Relaxed point defects in BaTa2O6 (P-31m)

Each is one defect in a periodic cell, named by the atoms that it adds and removes. Nearby atoms may have rearranged, and its site needn't be the most stable one. Unless it was free, the lattice is the bulk crystal's, which may come from another functional.

One Ba vacancy (Ba7O48Ta16), loosely relaxed in r2SCAN:
71
Lattice="-5.3513 -9.2688 0 -10.7027 0 0 0 0 -11.3571" pbc="T T T"
O -13.833 -9.223 -9.597
O -6.383 -7.468 -9.604
O -11.687 -7.419 -9.628
O -14.346 -6.354 -9.588
O -9.014 -6.443 -9.591
O -5.989 -4.657 -9.634
O -11.107 -4.594 -9.558
O -9.006 -2.785 -9.561
O -3.767 -2.775 -9.559
O -6.374 -1.788 -9.579
O -3.299 -0.002 -9.572
Ta -5.322 -6.233 -8.573
Ta -13.352 -7.692 -8.523
Ta -7.962 -7.681 -8.487
Ta -10.67 -6.225 -8.499
Ta -5.427 -3.184 -8.52
Ta -7.946 -1.428 -8.446
Ta -2.955 -1.429 -8.364
Ta -10.388 -3.21 -8.332
O -12.138 -2.522 -8.048
O -14.973 -7.466 -7.423
O -9.626 -7.427 -7.364
O -6.913 -6.483 -7.354
O -12.291 -6.399 -7.397
O -4.784 -4.667 -7.409
O -6.975 -2.839 -7.38
O -12.708 -9.199 -7.339
O -7.529 -9.241 -7.3
O -9.564 -1.756 -7.313
O -9.989 -4.668 -7.243
O -4.388 -1.837 -7.247
Ba -10.687 -9.182 -5.515
Ba -5.361 -9.105 -5.543
Ba -7.81 -4.759 -5.514
Ba -2.839 -4.838 -5.515
O -14.551 -6.736 -4.058
O -11.884 -7.382 -3.981
O -6.552 -7.237 -4.019
O -5.606 -4.663 -4.042
O -11.319 -4.63 -3.953
O -9.044 -2.915 -3.982
O -6.35 -1.946 -3.988
O -11.704 -1.83 -3.951
O -9.164 -6.503 -3.919
O -3.57 -2.761 -3.905
O -8.607 -0.136 -3.922
O -8.599 -9.242 -3.82
Ta -10.681 -3.079 -2.868
Ta -5.236 -3.119 -2.854
Ta -13.434 -7.842 -2.796
Ta -8.075 -7.67 -2.752
Ta -10.801 -6.171 -2.816
Ta -5.342 -6.236 -2.796
Ta -7.986 -1.671 -2.82
Ta -2.604 -1.51 -2.714
O -6.664 -9.198 -2.084
O -7.331 -0.094 -1.791
O -14.971 -7.424 -1.7
O -9.713 -7.356 -1.658
O -12.385 -6.537 -1.688
O -7 -6.379 -1.711
O -10.282 -4.66 -1.676
O -4.706 -4.684 -1.73
O -6.871 -2.917 -1.738
O -12.269 -2.763 -1.654
O -9.503 -2.034 -1.685
O -4.258 -1.897 -1.663
O -7.916 -9.201 -1.278
Ba -8.156 -4.578 -0.066
Ba -13.308 -4.642 -0.034
Ba -5.365 -0.018 -0.033

One Ba vacancy (Ba7O48Ta16, charge +2), loosely relaxed in r2SCAN:
71
Lattice="-5.3513 -9.2688 0 -10.7027 0 0 0 0 -11.3571" pbc="T T T"
Ba -13.268 -4.572 -11.293
Ba -8.153 -4.503 -11.34
Ba -5.463 -0.079 -11.339
O -13.88 -9.208 -9.577
O -6.333 -7.457 -9.634
O -11.687 -7.448 -9.618
O -8.997 -6.448 -9.623
O -14.329 -6.341 -9.573
O -6.008 -4.655 -9.625
O -11.112 -4.625 -9.569
O -3.842 -2.748 -9.604
O -6.477 -1.815 -9.598
O -3.271 -0.013 -9.642
O -9.099 -2.766 -9.547
Ta -7.926 -7.7 -8.566
Ta -5.312 -6.209 -8.563
Ta -13.352 -7.691 -8.505
Ta -10.646 -6.257 -8.51
Ta -5.481 -3.158 -8.524
Ta -8.031 -1.431 -8.438
Ta -2.985 -1.437 -8.398
Ta -10.469 -3.227 -8.317
O -1.547 -2.626 -8.02
O -14.937 -7.387 -7.358
O -9.577 -7.445 -7.399
O -12.24 -6.456 -7.363
O -6.894 -6.528 -7.375
O -4.82 -4.626 -7.397
O -7.024 -2.819 -7.372
O -2.155 -0.002 -7.359
O -12.776 -9.217 -7.312
O -9.655 -1.761 -7.298
O -4.436 -1.792 -7.289
O -10.043 -4.683 -7.238
Ba -10.699 -9.151 -5.603
Ba -5.394 -9.101 -5.619
Ba -2.825 -4.884 -5.606
Ba -7.865 -4.759 -5.646
O -6.683 -7.008 -4.206
O -9.373 -6.486 -4.027
O -5.727 -4.471 -4.026
O -11.566 -1.906 -3.954
O -11.965 -7.569 -3.895
O -8.977 -3.034 -3.867
O -3.507 -2.814 -3.925
O -8.612 -0.223 -3.924
O -8.495 -9.241 -3.815
O -3.87 -6.615 -3.804
O -11.435 -4.72 -3.815
O -6.272 -1.8 -3.834
Ta -8.152 -7.52 -2.966
Ta -5.51 -6.026 -2.915
Ta -2.467 -1.587 -2.897
Ta -13.496 -7.961 -2.802
Ta -10.621 -3.205 -2.754
Ta -7.98 -1.724 -2.766
Ta -10.931 -6.265 -2.727
Ta -5.176 -2.994 -2.741
O -6.888 -9.028 -2.067
O -4.839 -7.866 -2.035
O -9.707 -7.514 -1.756
O -7.112 -6.297 -1.819
O -4.712 -4.674 -1.735
O -4.077 -1.754 -1.702
O -12.546 -6.629 -1.644
O -10.331 -4.802 -1.581
O -6.76 -2.816 -1.611
O -12.2 -2.702 -1.638
O -9.441 -2.214 -1.568
O -7.597 -0.115 -1.626
O -5.715 -8.77 -1.231

One Ba vacancy (Ba7O48Ta16, charge +1, atomic moments summing to 0.9 μB), loosely relaxed in r2SCAN:
71
Lattice="-5.3513 -9.2688 0 -10.7027 0 0 0 0 -11.3571" pbc="T T T"
Ba -13.281 -4.624 -11.338
O -13.843 -9.217 -9.598
O -6.368 -7.482 -9.624
O -11.689 -7.407 -9.648
O -9.008 -6.467 -9.614
O -14.339 -6.339 -9.585
O -6.013 -4.661 -9.637
O -11.095 -4.596 -9.56
O -3.789 -2.785 -9.573
O -6.401 -1.797 -9.59
O -3.263 -0.041 -9.602
O -9.044 -2.768 -9.546
Ta -5.321 -6.234 -8.585
Ta -13.347 -7.685 -8.531
Ta -7.957 -7.707 -8.52
Ta -10.656 -6.235 -8.512
Ta -5.448 -3.185 -8.531
Ta -2.964 -1.459 -8.364
Ta -7.964 -1.425 -8.445
Ta -10.406 -3.223 -8.303
O -12.189 -2.606 -7.985
O -14.959 -7.45 -7.423
O -9.619 -7.449 -7.389
O -6.906 -6.53 -7.37
O -12.264 -6.421 -7.396
O -4.817 -4.666 -7.408
O -6.99 -2.835 -7.384
O -7.543 -9.264 -7.308
O -12.711 -9.2 -7.346
O -9.584 -1.752 -7.299
O -4.402 -1.842 -7.253
O -9.985 -4.68 -7.235
Ba -5.38 -9.096 -5.581
Ba -2.806 -4.849 -5.594
Ba -7.778 -4.727 -5.573
Ba -10.666 -9.165 -5.532
O -6.532 -7.162 -4.043
O -14.521 -6.643 -3.985
O -9.174 -6.463 -3.953
O -5.669 -4.599 -3.99
O -9.034 -2.94 -3.952
O -3.611 -2.803 -3.966
O -11.695 -1.9 -4.002
O -11.891 -7.445 -3.931
O -11.343 -4.683 -3.928
O -6.37 -1.876 -3.945
O -8.696 -0.115 -3.865
O -8.438 -9.232 -3.776
Ta -10.657 -3.14 -2.852
Ta -2.605 -1.644 -2.865
Ta -8.064 -7.546 -2.841
Ta -10.849 -6.216 -2.789
Ta -5.321 -6.171 -2.773
Ta -5.308 -3.082 -2.805
Ta -8.023 -1.64 -2.803
Ta -13.473 -7.838 -2.745
O -6.491 -9.16 -2.043
O -9.695 -7.427 -1.715
O -4.32 -7.426 -1.673
O -7.014 -6.356 -1.716
O -10.283 -4.696 -1.662
O -4.707 -4.635 -1.696
O -6.896 -2.889 -1.696
O -12.284 -2.774 -1.695
O -9.538 -2.044 -1.67
O -4.23 -1.819 -1.735
O -7.377 -0.092 -1.748
O -12.396 -6.548 -1.64
O -7.638 -9.188 -1.306
Ba -8.169 -4.557 -0.019
Ba -5.4 -0.025 -0.014

One Ba vacancy (Ba7O48Ta16, charge +4), loosely relaxed in r2SCAN:
71
Lattice="-5.3513 -9.2688 0 -10.7027 0 0 0 0 -11.3571" pbc="T T T"
Ba -8.117 -4.585 -11.263
Ba -5.395 -0.054 -11.292
Ba -13.309 -4.539 -11.242
O -11.714 -7.447 -9.667
O -9.009 -6.531 -9.653
O -6.493 -1.85 -9.659
O -13.913 -9.215 -9.63
O -6.333 -7.485 -9.626
O -14.347 -6.355 -9.596
O -11.111 -4.656 -9.599
O -5.981 -4.675 -9.647
O -9.159 -2.764 -9.61
O -3.851 -2.739 -9.617
O -3.198 -0.069 -9.642
Ta -7.938 -7.749 -8.551
Ta -10.65 -6.284 -8.551
Ta -5.305 -6.219 -8.563
Ta -13.357 -7.719 -8.544
Ta -5.491 -3.165 -8.549
Ta -8.058 -1.458 -8.532
Ta -2.972 -1.491 -8.371
Ta -10.488 -3.26 -8.332
O -1.579 -2.724 -7.95
O -12.804 -9.254 -7.373
O -9.585 -7.478 -7.416
O -14.91 -7.371 -7.362
O -6.892 -6.57 -7.374
O -12.219 -6.518 -7.382
O -4.854 -4.638 -7.392
O -7.046 -2.824 -7.428
O -10.038 -4.719 -7.272
O -9.649 -1.813 -7.328
O -4.446 -1.837 -7.289
O -2.192 -0.04 -7.32
Ba -10.743 -9.197 -5.695
Ba -5.359 -9.146 -5.741
Ba -13.456 -4.886 -5.722
Ba -7.862 -4.696 -5.733
O -6.556 -7.176 -4.111
O -9.232 -6.364 -3.971
O -3.674 -2.933 -3.963
O -11.686 -1.854 -4.026
O -11.766 -7.503 -3.897
O -5.896 -4.51 -3.937
O -8.991 -2.971 -3.875
O -8.604 -0.071 -3.948
O -11.391 -4.68 -3.843
O -6.333 -1.8 -3.842
O -8.483 -9.252 -3.643
O -3.812 -6.569 -3.622
Ta -8.136 -7.484 -2.97
Ta -2.644 -1.746 -2.995
Ta -13.262 -7.857 -2.863
Ta -5.507 -6.007 -2.891
Ta -10.674 -3.101 -2.859
Ta -8.035 -1.597 -2.814
Ta -5.357 -3.007 -2.652
Ta -10.811 -6.121 -2.639
O -6.717 -9.055 -1.702
O -4.807 -7.957 -1.729
O -9.637 -7.42 -1.702
O -7.061 -6.372 -1.75
O -4.817 -4.662 -1.657
O -1.6 -2.754 -1.732
O -9.655 -1.842 -1.746
O -4.179 -1.797 -1.716
O -7.481 -0.037 -1.682
O -12.425 -6.526 -1.638
O -10.221 -4.618 -1.612
O -6.945 -2.782 -1.605
O -5.528 -8.933 -1.186

One Ba vacancy (Ba7O48Ta16, charge +3, atomic moments summing to 0.9 μB), loosely relaxed in r2SCAN:
71
Lattice="-5.3513 -9.2688 0 -10.7027 0 0 0 0 -11.3571" pbc="T T T"
Ba -13.286 -4.564 -11.264
Ba -8.144 -4.542 -11.294
Ba -5.424 -0.056 -11.319
O -3.225 -0.049 -9.653
O -13.895 -9.205 -9.605
O -6.329 -7.473 -9.641
O -11.695 -7.445 -9.644
O -8.992 -6.494 -9.638
O -14.337 -6.344 -9.583
O -6.007 -4.667 -9.633
O -11.091 -4.646 -9.589
O -9.129 -2.752 -9.585
O -3.854 -2.746 -9.618
O -6.484 -1.827 -9.626
Ta -7.919 -7.732 -8.562
Ta -5.313 -6.218 -8.565
Ta -13.351 -7.697 -8.529
Ta -10.637 -6.28 -8.526
Ta -5.49 -3.165 -8.539
Ta -8.044 -1.437 -8.482
Ta -2.977 -1.469 -8.394
Ta -10.472 -3.246 -8.329
O -1.565 -2.691 -7.993
O -9.576 -7.472 -7.409
O -14.915 -7.368 -7.358
O -6.888 -6.564 -7.369
O -12.222 -6.487 -7.372
O -4.848 -4.632 -7.392
O -7.034 -2.816 -7.398
O -12.789 -9.23 -7.341
O -10.031 -4.705 -7.258
O -9.648 -1.791 -7.309
O -4.436 -1.82 -7.294
O -2.173 -0.031 -7.342
Ba -10.709 -9.187 -5.654
Ba -5.373 -9.119 -5.7
Ba -13.499 -4.905 -5.675
Ba -7.851 -4.715 -5.696
O -6.603 -7.104 -4.157
O -9.303 -6.419 -4.017
O -5.82 -4.484 -3.974
O -3.591 -2.883 -3.956
O -11.61 -1.854 -3.978
O -11.868 -7.551 -3.905
O -8.99 -3 -3.885
O -8.649 -0.153 -3.919
O -11.419 -4.703 -3.833
O -6.313 -1.797 -3.834
O -8.459 -9.242 -3.72
O -3.849 -6.593 -3.689
Ta -8.151 -7.479 -2.987
Ta -2.565 -1.692 -2.963
Ta -5.517 -5.999 -2.891
Ta -13.371 -7.915 -2.849
Ta -10.639 -3.154 -2.808
Ta -8.031 -1.667 -2.773
Ta -10.877 -6.19 -2.681
Ta -5.284 -2.989 -2.689
O -6.794 -9.012 -1.811
O -4.838 -7.881 -1.81
O -7.123 -6.283 -1.809
O -9.678 -7.477 -1.745
O -4.767 -4.656 -1.686
O -12.272 -2.759 -1.706
O -4.139 -1.76 -1.722
O -7.522 -0.075 -1.663
O -12.482 -6.577 -1.647
O -10.266 -4.721 -1.6
O -6.862 -2.808 -1.601
O -9.552 -2.044 -1.635
O -5.599 -8.866 -1.216

One Ba vacancy (Ba15O96Ta32, charge -2), relaxed in r2SCAN:
143
Lattice="10.7027 9.2688 0 -10.7027 9.2688 0 0 9.2688 11.3571" pbc="T T T"
Ba -2.672 4.607 0.002
Ba -5.39 9.267 0
Ba 0.001 9.267 -0.001
Ba 5.387 9.268 -0.001
Ba -2.67 13.933 0.002
O -0.556 4.656 1.707
O -3.733 6.459 1.725
O 1.622 6.466 1.722
O -6.396 7.426 1.715
O -1.053 7.443 1.721
O 4.299 7.442 1.734
O -8.476 9.269 1.696
O -3.239 9.269 1.706
O 2.113 9.269 1.723
O -6.394 11.113 1.714
O -1.052 11.095 1.721
O 4.299 11.097 1.733
O 9.588 11.199 1.694
O -3.731 12.082 1.727
O 1.623 12.074 1.724
O 6.95 12.08 1.72
O -5.917 13.905 1.742
O -0.557 13.882 1.709
O 4.785 13.902 1.742
O -3.753 15.728 1.72
O -1.115 16.609 1.696
O 7.371 9.269 1.781
O -9.034 12.159 1.779
O 1.666 15.65 1.78
Ta -0.014 3.075 2.811
Ta 0.002 6.172 2.848
Ta -2.679 7.724 2.831
Ta 2.678 7.722 2.844
Ta -8.036 10.795 2.816
Ta -2.678 10.814 2.831
Ta 2.679 10.816 2.843
Ta 8.049 10.816 2.819
Ta 0.003 12.366 2.849
Ta -0.014 15.464 2.815
Ta -2.654 16.991 2.82
Ta 2.666 17.013 2.819
Ta -5.36 12.356 2.858
Ta 5.36 12.355 2.864
Ta -5.343 15.452 2.865
Ta 5.341 15.451 2.857
O 1.028 16.749 3.921
O -2.056 18.538 3.921
O 1.028 20.327 3.918
O 0.528 4.635 3.97
O -1.62 6.475 3.963
O -4.286 7.442 3.966
O 1.062 7.437 3.968
O -2.119 9.269 3.954
O 3.235 9.269 3.968
O -4.286 11.095 3.965
O 1.063 11.101 3.967
O 6.426 11.117 3.978
O -6.958 12.044 3.976
O -1.619 12.061 3.964
O 3.731 12.063 3.979
O 9.092 12.063 3.991
O -4.794 13.902 3.984
O 0.528 13.903 3.972
O 5.909 13.905 3.983
O -6.974 15.742 3.978
O -1.611 15.744 3.993
O 3.743 15.761 3.977
O -4.277 16.69 3.979
O 3.215 18.538 3.996
Ba -5.351 9.27 5.678
Ba -0.009 9.27 5.694
Ba 5.353 9.27 5.677
Ba -8.048 13.903 5.673
Ba -2.653 13.903 5.684
Ba 2.655 13.9 5.673
Ba 8.049 13.901 5.683
Ba 0.008 18.54 5.662
O -1.026 7.482 7.439
O -3.216 9.268 7.362
O 2.057 9.267 7.432
O -1.03 11.059 7.436
O 4.276 11.119 7.375
O -3.745 12.044 7.379
O 1.609 12.062 7.364
O 6.972 12.063 7.377
O -5.908 13.901 7.372
O -0.528 13.903 7.387
O 4.794 13.906 7.373
O -9.09 15.744 7.362
O -3.727 15.742 7.377
O 1.622 15.743 7.394
O 6.962 15.761 7.382
O -6.423 16.689 7.377
O -1.059 16.706 7.39
O 4.289 16.712 7.393
O -3.232 18.537 7.388
O 2.119 18.537 7.402
O -1.064 20.372 7.387
O 4.285 20.365 7.39
O 1.618 21.33 7.392
O -0.527 23.173 7.385
Ta -2.668 10.793 8.537
Ta 2.653 10.815 8.531
Ta 0.012 12.341 8.547
Ta -5.343 12.355 8.499
Ta 5.342 12.354 8.492
Ta -0.001 15.439 8.507
Ta -5.356 15.451 8.491
Ta 5.363 15.45 8.5
Ta -8.045 16.99 8.535
Ta -2.676 16.99 8.513
Ta 2.68 16.993 8.526
Ta 8.039 17.012 8.542
Ta -2.679 20.085 8.512
Ta 2.677 20.082 8.525
Ta -0.003 21.635 8.507
Ta 0.016 24.732 8.543
O 3.751 12.078 9.634
O -1.669 12.157 9.578
O -4.784 13.903 9.614
O 0.558 13.922 9.65
O 5.917 13.9 9.615
O 9.038 15.649 9.578
O -6.947 15.727 9.635
O -1.62 15.733 9.634
O 3.734 15.727 9.632
O -4.296 16.708 9.623
O 1.055 16.709 9.636
O 6.398 16.692 9.644
O -7.37 18.537 9.571
O -2.112 18.537 9.632
O -4.301 20.362 9.621
O 1.051 20.362 9.634
O 6.393 20.379 9.64
O -1.624 21.341 9.632
O 3.73 21.35 9.63
O 0.557 23.15 9.649
O 1.114 11.193 9.659
O -9.582 16.604 9.661
O 3.238 18.538 9.651
O 8.479 18.538 9.66
Ba 2.674 13.875 11.354
Ba 2.671 23.204 11.354
